Relaxed crystal structures

NaCuIn2S4 (I-4), relaxed in HSE06:
{"group": "I-4", "cell": {"a": 5.835, "c": 11.27}, "sites": [["Na", "2a", 0, 0, 0], ["Cu", "2c", 0, 0.5, 0.25], ["In", "2b", 0, 0, 0.5], ["In", "2d", 0, 0.5, 0.75], ["S", "8g", 0.2273, 0.2425, 0.3642]]}

Cu3SnS4 (I-42m), relaxed in HSE06:
{"group": "I-42m", "cell": {"a": 5.362, "c": 10.844}, "sites": [["Cu", "2a", 0, 0, 0], ["Cu", "4d", 0, 0.5, 0.25], ["Sn", "2b", 0, 0, 0.5], ["S", "8i", 0.2402, 0.2402, 0.1299]]}
